Relaxed surfaces of AgCuZnAlSe4 (I-4)

Miller indices refer to the conventional cell with roughly a = 5.6 Å, c = 11.4 Å. A slab's termination, or an adsorbate's site, needn't be the most stable one. Unless it was free, the lattice is the bulk crystal's, which may come from another functional.

A (001) slab (3 Ag, 3 Al, 3 Cu, 12 Se and 3 Zn atoms), relaxed in r2SCAN+rVV10 with the first 14 atoms held:
24
Lattice="5.5564 0 0 0 5.5564 0 0 0 32.0102" pbc="T T F"
Se 4.236 1.279 11.548
Se 1.32 4.277 11.548
Cu 0 0 13.07
Ag 2.778 2.778 13.07
Se 1.279 1.32 14.592
Se 4.277 4.236 14.592
Zn 2.778 0 16.005
Al 0 2.778 16.005
Se 4.098 1.499 17.418
Se 1.458 4.058 17.418
Ag 0 0 18.94
Cu 2.778 2.778 18.94
Se 1.499 1.458 20.463
Se 4.058 4.098 20.463
Ag 0 0 8.065
Se 1.694 1.628 8.701
Se 3.862 3.928 8.701
Al 2.778 0 10.095
Zn 0 2.778 10.072
Al 2.778 0 21.942
Zn 0 2.778 21.971
Cu 0 0 23.224
Se 3.955 1.53 23.36
Se 1.601 4.027 23.36

A (102) slab (6 Ag, 6 Al, 6 Cu, 24 Se and 6 Zn atoms), relaxed in r2SCAN+rVV10 with the first 16 atoms held:
48
Lattice="5.5564 0 0 0 16.1656 0 0 0 24.6935" pbc="T T F"
Se 4.277 2.25 11.235
Al 0 0.222 11.323
Cu 0 4.263 11.323
Zn 0 8.305 11.323
Se 4.058 10.238 11.336
Ag 0 12.346 11.323
Se 4.098 14.482 11.281
Se 4.236 6.248 11.441
Ag 2.778 2.353 13.341
Se 1.32 4.489 13.299
Al 2.778 6.395 13.341
Se 1.499 8.423 13.253
Cu 2.778 10.436 13.341
Zn 2.778 14.477 13.341
Se 1.279 0.245 13.353
Se 1.458 12.421 13.458
Se 4.529 6.136 6.811
Se 4.05 14.074 7.08
Se 3.978 2.364 7.159
Se 4.138 10.142 7.362
Ag 5.006 0.121 7.825
Cu 5.158 8.103 7.829
Al 5.189 4.204 7.897
Zn 5.21 12.215 7.901
Ag 3.151 6.256 9.009
Cu 3.004 14.33 9.151
Zn 2.771 2.126 9.265
Se 1.397 8.242 9.32
Al 2.769 10.21 9.29
Se 1.596 12.314 9.282
Se 1.477 0.058 9.423
Se 1.431 4.208 9.409
Se 4.249 10.514 15.222
Se 4.131 6.496 15.328
Se 4.323 14.586 15.251
Se 4.34 2.346 15.404
Zn 5.52 4.505 15.362
Al 0.007 12.531 15.396
Cu 0.229 0.336 15.515
Ag 0.392 8.448 15.659
Al 2.407 2.479 16.705
Zn 2.443 10.565 16.796
Ag 2.303 14.641 16.826
Cu 2.349 6.558 16.855
Se 1.401 4.491 17.338
Se 1.154 12.44 17.456
Se 1.302 0.677 17.616
Se 1.796 8.537 17.801

A (103) slab (4 Ag, 4 Al, 4 Cu, 16 Se and 4 Zn atoms), relaxed in r2SCAN+rVV10 with the first 12 atoms held:
32
Lattice="5.5564 0 0 -2.7782 10.1943 0 0 0 26.8163" pbc="T T F"
Se 1.499 7.076 11.133
Cu 2.778 9.032 11.618
Se 4.236 0.76 12.125
Zn 0 2.799 12.417
Se 4.058 4.691 12.812
Ag 0 6.76 13.217
Se -1.458 8.862 13.599
Al 2.778 0.527 14.017
Se 1.499 2.533 14.332
Cu 2.778 4.489 14.817
Se 1.458 6.411 15.325
Zn 2.778 8.45 15.617
Se 1.598 7.608 7.321
Se 4.595 1.408 7.606
Al 2.501 9.491 8.278
Se -1.424 5.35 8.844
Cu -0.439 3.261 8.897
Zn 0.053 7.28 9.13
Ag 3.131 1.276 9.746
Se -1.249 9.312 9.772
Se 1.375 3.159 10.402
Al 2.785 5.1 10.788
Se 4.177 0.249 15.937
Ag 0.358 2.175 16.682
Se 4.135 4.236 16.76
Al -0.019 6.163 17.246
Cu 2.506 0.341 17.515
Se -1.17 8.29 17.483
Zn 2.312 3.825 18.334
Ag 2.644 7.218 18.834
Se 1.442 1.726 18.966
Se 0.924 5.55 19.343
